Relaxed structures: P-62m TaN(10-10) on I4/mcm Nb5Si3(101)

4 cells of TaN(10-10) on 1 of Nb5Si3(101), with [1-216] along [1-1-1]; the film is strained by −3.4% and −3.4% in the plane and +2.6% along its normal. The learned potential PET-MAD placed the film on the substrate, for up to three pairs of terminations. DFT then relaxed up to 6 Å on each side of the interface, with the rest of the substrate held and the rest of the film rigid, and the same atoms of each slab alone.

The strained slab of P-62m TaN(10-10) alone (36 N and 36 Ta atoms), relaxed in r2SCAN+rVV10:
72
Lattice="7.5291 0 0 0.8473 7.4813 0 0 0 25.6" pbc="T T F"
N 2.171 0.625 6.835
Ta 5.548 1.06 6.752
N 4.266 2.495 6.835
Ta 7.641 2.93 6.752
N 6.359 4.366 6.835
Ta 2.207 4.801 6.752
N 0.924 6.236 6.835
Ta 4.301 6.671 6.752
Ta 0.764 0.093 8.239
Ta 2.858 1.963 8.239
Ta 4.953 3.833 8.239
Ta 7.047 5.704 8.238
N 6.182 0.349 8.531
N 0.747 2.219 8.531
N 2.841 4.09 8.531
N 4.935 5.96 8.531
N 2.435 0.33 9.583
N 4.529 2.2 9.583
N 6.623 4.07 9.583
N 1.188 5.941 9.583
Ta 4.508 0.116 9.841
Ta 6.602 1.986 9.841
Ta 1.167 3.857 9.841
Ta 3.261 5.727 9.841
N 5.902 0.663 11.371
Ta 1.802 1.036 11.373
N 0.467 2.534 11.371
Ta 3.897 2.907 11.373
N 2.561 4.404 11.371
Ta 5.991 4.777 11.373
N 4.655 6.274 11.371
Ta 8.085 6.648 11.373
Ta 4.515 0.11 12.894
Ta 6.609 1.981 12.894
Ta 1.174 3.851 12.894
Ta 3.268 5.721 12.894
N 2.427 0.334 13.183
N 4.521 2.204 13.183
N 6.615 4.074 13.183
N 1.18 5.945 13.183
N 6.192 0.333 14.165
N 0.757 2.203 14.165
N 2.851 4.073 14.165
N 4.945 5.944 14.165
Ta 0.742 0.114 14.461
Ta 2.836 1.984 14.461
Ta 4.93 3.855 14.461
Ta 7.024 5.725 14.461
N 2.127 0.671 16.007
Ta 5.563 1.04 15.964
N 4.221 2.541 16.007
Ta 7.657 2.911 15.964
N 6.315 4.412 16.007
Ta 2.222 4.781 15.964
N 0.88 6.282 16.007
Ta 4.316 6.651 15.964
Ta 0.696 0.168 17.525
Ta 2.79 2.039 17.525
Ta 4.884 3.909 17.525
Ta 6.978 5.779 17.525
N 6.133 0.4 17.857
N 0.698 2.27 17.857
N 2.792 4.141 17.857
N 4.886 6.011 17.857
Ta 4.355 0.286 18.901
N 2.33 0.448 18.861
Ta 6.449 2.156 18.901
N 4.425 2.318 18.861
Ta 1.014 4.026 18.901
N 6.519 4.189 18.861
Ta 3.109 5.897 18.901
N 1.083 6.059 18.861

The interface (36 N, 30 Nb, 18 Si and 36 Ta atoms), relaxed in r2SCAN+rVV10:
120
Lattice="7.5291 0 0 0.8473 7.4813 0 0 0 40.32" pbc="T T F"
Si 3.021 0.531 6.926
Nb 0.445 0.446 7.027
Si 4.597 4.07 7.064
Nb 5.942 6.387 7.137
Nb 2.17 2.963 7.392
Si 0.831 5.264 7.477
Nb 5.222 1.606 7.898
Nb 3.248 5.876 8.451
Si 7.569 2.227 8.975
Nb 6.224 4.512 9.185
Si 3.833 3.407 9.329
Nb 8.018 7.154 9.278
Nb 2.429 1.15 9.528
Si 5.35 6.987 9.721
Nb 1.426 4.198 10.088
Nb 5.36 1.827 10.793
Si 2.248 6.514 11.177
Nb 4.342 4.911 11.425
Si 2.969 2.658 11.586
Nb 7.161 6.391 11.552
Nb 0.565 1.534 11.718
Si 6.73 3.798 11.946
Nb 3.495 0.176 12.344
Nb 1.589 4.364 13.032
Si 5.883 0.742 13.43
Nb 4.515 3.006 13.676
Si 2.118 1.892 13.816
Nb 6.306 5.633 13.816
Nb 1.589 7.117 13.956
Si 3.683 5.489 14.241
Nb 7.25 2.69 14.604
Nb 3.654 0.341 15.264
Si 8.082 5.005 15.675
Nb 2.665 3.393 15.96
Si 1.259 1.123 16.081
Nb 5.465 4.791 16.099
Nb 6.409 0.017 16.193
Si 5.029 2.25 16.495
Nb 2.652 6.132 16.905
Nb 7.437 2.835 17.502
Si 5.143 6.806 17.626
Nb 2.765 1.488 18.159
Si 0.295 0.371 18.438
Nb 4.62 4.015 18.466
Nb 7.342 5.551 18.494
Si 2.013 4.054 18.648
Nb 5.397 1.253 19.38
Nb 3.549 6.629 19.675
N 3.248 1.162 20.38
N 5.328 3.119 20.387
N 7.437 5.034 20.536
N 1.974 6.844 20.799
Ta 1.151 1.455 20.888
Ta 3.277 3.237 20.903
Ta 5.446 5.097 21.026
Ta 7.527 7.012 21.066
Ta 3.91 0.476 22.272
Ta 5.998 2.378 22.259
Ta 0.572 4.227 22.319
N 1.892 2.714 22.426
N 7.345 0.907 22.504
N 4.029 4.512 22.469
Ta 2.69 6.028 22.465
N 6.101 6.47 22.516
Ta 1.226 1.391 23.956
Ta 3.32 3.231 23.953
Ta 5.414 5.107 23.979
Ta 7.502 7.002 23.993
N 3.319 1.138 24.166
N 5.411 3.001 24.178
N 7.497 4.889 24.2
N 2.053 6.779 24.252
N 7.065 1.171 25.241
N 1.631 3.03 25.228
N 3.72 4.893 25.229
N 5.811 6.772 25.239
Ta 4.985 1.38 25.496
Ta 7.081 3.25 25.495
Ta 1.646 5.115 25.501
Ta 3.741 6.989 25.499
Ta 0.169 0.443 27.026
N 3.598 0.828 27.029
Ta 2.264 2.313 27.026
N 5.692 2.698 27.029
Ta 4.358 4.184 27.026
N 7.786 4.569 27.029
Ta 6.452 6.054 27.026
N 2.351 6.439 27.029
Ta 4.997 1.365 28.566
Ta 7.091 3.236 28.566
Ta 1.656 5.106 28.566
Ta 3.75 6.976 28.566
N 7.079 1.139 28.831
N 1.644 3.01 28.831
N 3.738 4.88 28.831
N 5.833 6.75 28.831
N 3.319 1.136 29.86
N 5.413 3.007 29.86
N 7.507 4.877 29.86
N 2.072 6.747 29.86
Ta 1.235 1.361 30.097
Ta 3.329 3.231 30.097
Ta 5.424 5.102 30.097
Ta 7.518 6.972 30.097
N 7.366 0.818 31.628
N 1.931 2.688 31.628
N 4.025 4.559 31.628
N 6.12 6.429 31.628
Ta 3.939 0.445 31.695
Ta 6.033 2.315 31.695
Ta 0.598 4.185 31.695
Ta 2.692 6.056 31.695
Ta 1.355 1.229 33.05
Ta 3.45 3.1 33.05
Ta 5.544 4.97 33.05
Ta 7.638 6.84 33.05
N 3.295 1.166 33.43
N 5.389 3.036 33.43
N 7.483 4.907 33.43
N 2.048 6.777 33.43

The strained slab of P-62m TaN(10-10) alone (36 N and 36 Ta atoms), relaxed in r2SCAN+rVV10:
72
Lattice="7.5291 0 0 0.8473 7.4813 0 0 0 25.92" pbc="T T F"
N 3.195 1.212 6.534
N 5.289 3.082 6.534
N 7.383 4.952 6.533
N 1.948 6.823 6.533
Ta 1.281 1.247 6.946
Ta 3.374 3.118 6.946
Ta 5.469 4.987 6.946
Ta 7.564 6.857 6.946
Ta 3.907 0.414 8.272
Ta 6.001 2.285 8.272
Ta 0.566 4.155 8.272
Ta 2.66 6.025 8.271
N 7.331 0.796 8.413
N 1.896 2.666 8.414
N 3.99 4.536 8.414
N 6.084 6.407 8.413
Ta 1.214 1.322 9.903
Ta 3.308 3.192 9.903
Ta 5.402 5.062 9.903
Ta 7.497 6.933 9.903
N 3.304 1.09 10.133
N 5.398 2.96 10.133
N 7.492 4.83 10.133
N 2.057 6.701 10.133
N 7.052 1.108 11.168
N 1.617 2.978 11.168
N 3.711 4.848 11.168
N 5.805 6.719 11.168
Ta 4.979 1.323 11.431
Ta 7.073 3.193 11.431
Ta 1.638 5.064 11.431
Ta 3.732 6.934 11.431
Ta 0.16 0.39 12.96
N 3.589 0.775 12.962
Ta 2.254 2.26 12.96
N 5.683 2.645 12.962
Ta 4.348 4.13 12.96
N 7.777 4.515 12.962
Ta 6.442 6.001 12.96
N 2.342 6.386 12.962
Ta 4.988 1.312 14.499
Ta 7.082 3.182 14.499
Ta 1.647 5.053 14.499
Ta 3.741 6.923 14.499
N 7.07 1.086 14.765
N 1.635 2.957 14.765
N 3.729 4.827 14.765
N 5.823 6.697 14.765
N 3.309 1.083 15.794
N 5.403 2.953 15.794
N 7.497 4.824 15.794
N 2.062 6.694 15.794
Ta 1.226 1.308 16.03
Ta 3.32 3.178 16.03
Ta 5.414 5.048 16.03
Ta 7.508 6.919 16.03
Ta 3.929 0.391 17.629
N 7.357 0.765 17.562
Ta 6.023 2.262 17.629
N 1.922 2.635 17.562
Ta 0.588 4.132 17.629
N 4.016 4.505 17.562
Ta 2.682 6.002 17.629
N 6.11 6.376 17.562
Ta 1.346 1.176 18.984
Ta 3.44 3.046 18.984
Ta 5.534 4.917 18.984
Ta 7.628 6.787 18.984
N 3.285 1.113 19.363
N 5.379 2.983 19.363
N 7.473 4.853 19.363
N 2.038 6.724 19.363

The interface (36 N, 30 Nb, 18 Si and 36 Ta atoms), relaxed in r2SCAN+rVV10:
120
Lattice="7.5291 0 0 0.8473 7.4813 0 0 0 40.32" pbc="T T F"
Nb 3.002 5.721 6.927
Nb 7.116 3.263 7.556
Si 3.096 0.523 7.724
Si 4.675 4.063 7.848
Nb 0.52 0.542 7.929
Nb 5.976 6.356 8.069
Nb 2.251 3.015 8.332
Si 0.878 5.337 8.438
Nb 5.196 1.666 8.887
Nb 3.3 5.847 9.517
Si 7.595 2.213 9.944
Nb 6.193 4.495 10.155
Si 3.832 3.39 10.334
Nb 8.018 7.154 10.265
Nb 2.443 1.135 10.486
Si 5.395 7.013 10.709
Nb 1.416 4.196 11.098
Nb 5.37 1.837 11.805
Si 2.247 6.519 12.169
Nb 4.343 4.905 12.415
Si 2.966 2.649 12.555
Nb 7.154 6.389 12.555
Nb 0.569 1.534 12.695
Si 6.73 3.798 12.941
Nb 3.495 0.176 13.339
Nb 1.589 4.364 14.027
Si 5.883 0.742 14.425
Nb 4.519 3.004 14.66
Si 2.103 1.871 14.784
Nb 6.305 5.638 14.858
Nb 1.573 7.1 14.976
Si 3.691 5.51 15.234
Nb 7.255 2.715 15.563
Nb 3.649 0.371 16.286
Nb 2.646 3.424 16.811
Si 8.062 5.032 16.772
Si 1.259 1.146 17.07
Nb 6.397 0.075 17.155
Nb 5.408 4.848 17.184
Si 4.903 2.287 17.554
Nb 2.643 6.276 18.054
Nb 7.291 2.783 18.351
Si 5.141 6.984 18.715
Si 1.808 4.039 19.095
Nb 2.737 1.622 19.247
Nb 7.28 5.722 19.423
Nb 4.534 4.136 19.594
Si 0.455 0.354 19.745
Ta 5.536 1.249 20.927
Ta 7.652 3.144 21.094
Ta 4.286 6.859 21.134
N 3.422 1.481 21.273
N 5.525 3.343 21.31
Ta 2.196 5.057 21.269
N 7.638 5.224 21.418
N 2.168 7.155 21.377
N 7.211 1.482 22.315
N 5.981 7.102 22.327
N 1.816 3.339 22.392
N 3.915 5.209 22.426
Ta 1.78 1.273 22.645
Ta 3.892 3.107 22.619
Ta 5.963 4.985 22.631
Ta 8.026 6.9 22.65
Ta 6.604 2.172 24.145
Ta 4.511 0.305 24.151
N 3.179 1.798 24.163
N 5.272 3.66 24.163
Ta 1.164 4.055 24.177
N 7.348 5.556 24.167
Ta 3.255 5.929 24.192
N 1.908 7.434 24.169
Ta 1.777 1.258 25.691
Ta 3.874 3.121 25.686
Ta 5.966 4.995 25.689
Ta 8.056 6.872 25.694
N 7.229 1.478 25.971
N 1.799 3.344 25.978
N 3.894 5.21 25.984
N 5.982 7.087 25.973
N 3.461 1.476 26.965
N 5.555 3.346 26.965
N 7.649 5.217 26.965
N 2.214 7.087 26.965
Ta 5.547 1.255 27.254
Ta 7.641 3.125 27.254
Ta 2.207 4.995 27.254
Ta 4.301 6.866 27.254
Ta 0.746 0.309 28.771
N 6.944 1.798 28.785
Ta 2.84 2.179 28.771
N 1.509 3.668 28.785
Ta 4.934 4.05 28.771
N 3.603 5.538 28.785
Ta 7.028 5.92 28.771
N 5.697 7.409 28.785
Ta 5.534 1.269 30.309
Ta 7.628 3.139 30.309
Ta 2.193 5.01 30.309
Ta 4.287 6.88 30.309
N 3.446 1.498 30.571
N 5.54 3.369 30.571
N 7.634 5.239 30.571
N 2.199 7.109 30.571
N 7.2 1.511 31.66
N 1.765 3.381 31.66
N 3.859 5.251 31.66
N 5.953 7.122 31.66
Ta 1.794 1.241 31.903
Ta 3.888 3.111 31.903
Ta 5.982 4.982 31.903
Ta 8.076 6.852 31.903
N 3.246 1.72 33.302
N 5.34 3.591 33.302
N 7.434 5.461 33.302
N 1.999 7.331 33.302
Ta 4.506 0.323 33.443
Ta 6.6 2.194 33.443
Ta 1.165 4.064 33.443
Ta 3.259 5.934 33.443

The strained slab of P-62m TaN(10-10) alone (36 N and 36 Ta atoms), relaxed in r2SCAN+rVV10:
72
Lattice="7.5291 0 0 0.8473 7.4813 0 0 0 25.6" pbc="T T F"
Ta 5.434 1.388 6.664
Ta 7.529 3.258 6.664
Ta 2.094 5.129 6.664
Ta 4.188 6.999 6.664
N 3.408 1.55 6.824
N 5.502 3.42 6.824
N 7.596 5.291 6.824
N 2.161 7.161 6.824
N 7.207 1.511 7.758
N 1.772 3.381 7.758
N 3.866 5.251 7.758
N 5.96 7.122 7.758
Ta 1.737 1.313 8.122
Ta 3.831 3.183 8.122
Ta 5.925 5.053 8.122
Ta 8.019 6.924 8.122
Ta 4.478 0.352 9.602
N 3.142 1.848 9.638
Ta 6.572 2.223 9.602
N 5.236 3.718 9.638
Ta 1.137 4.093 9.602
N 7.33 5.588 9.638
Ta 3.231 5.963 9.602
N 1.895 7.459 9.638
Ta 1.743 1.305 11.158
Ta 3.838 3.176 11.158
Ta 5.932 5.046 11.158
Ta 8.026 6.916 11.158
N 7.195 1.525 11.42
N 1.76 3.396 11.42
N 3.854 5.266 11.42
N 5.948 7.136 11.42
N 3.429 1.522 12.421
N 5.523 3.393 12.421
N 7.617 5.263 12.421
N 2.182 7.133 12.421
Ta 5.515 1.301 12.711
Ta 7.61 3.171 12.711
Ta 2.175 5.042 12.711
Ta 4.269 6.912 12.711
Ta 0.714 0.355 14.228
N 6.912 1.844 14.241
Ta 2.808 2.226 14.228
N 1.477 3.714 14.241
Ta 4.902 4.096 14.228
N 3.571 5.585 14.241
Ta 6.996 5.966 14.228
N 5.665 7.455 14.241
Ta 5.502 1.315 15.765
Ta 7.596 3.186 15.765
Ta 2.161 5.056 15.765
Ta 4.255 6.927 15.765
N 3.414 1.544 16.027
N 5.508 3.415 16.027
N 7.602 5.285 16.027
N 2.167 7.155 16.027
N 7.168 1.557 17.116
N 1.733 3.427 17.116
N 3.827 5.298 17.116
N 5.921 7.168 17.116
Ta 1.762 1.287 17.36
Ta 3.856 3.158 17.36
Ta 5.95 5.028 17.36
Ta 8.044 6.898 17.36
N 3.214 1.767 18.759
N 5.308 3.637 18.759
N 7.402 5.507 18.759
N 1.967 7.378 18.759
Ta 4.474 0.37 18.9
Ta 6.568 2.24 18.9
Ta 1.133 4.11 18.9
Ta 3.227 5.981 18.9
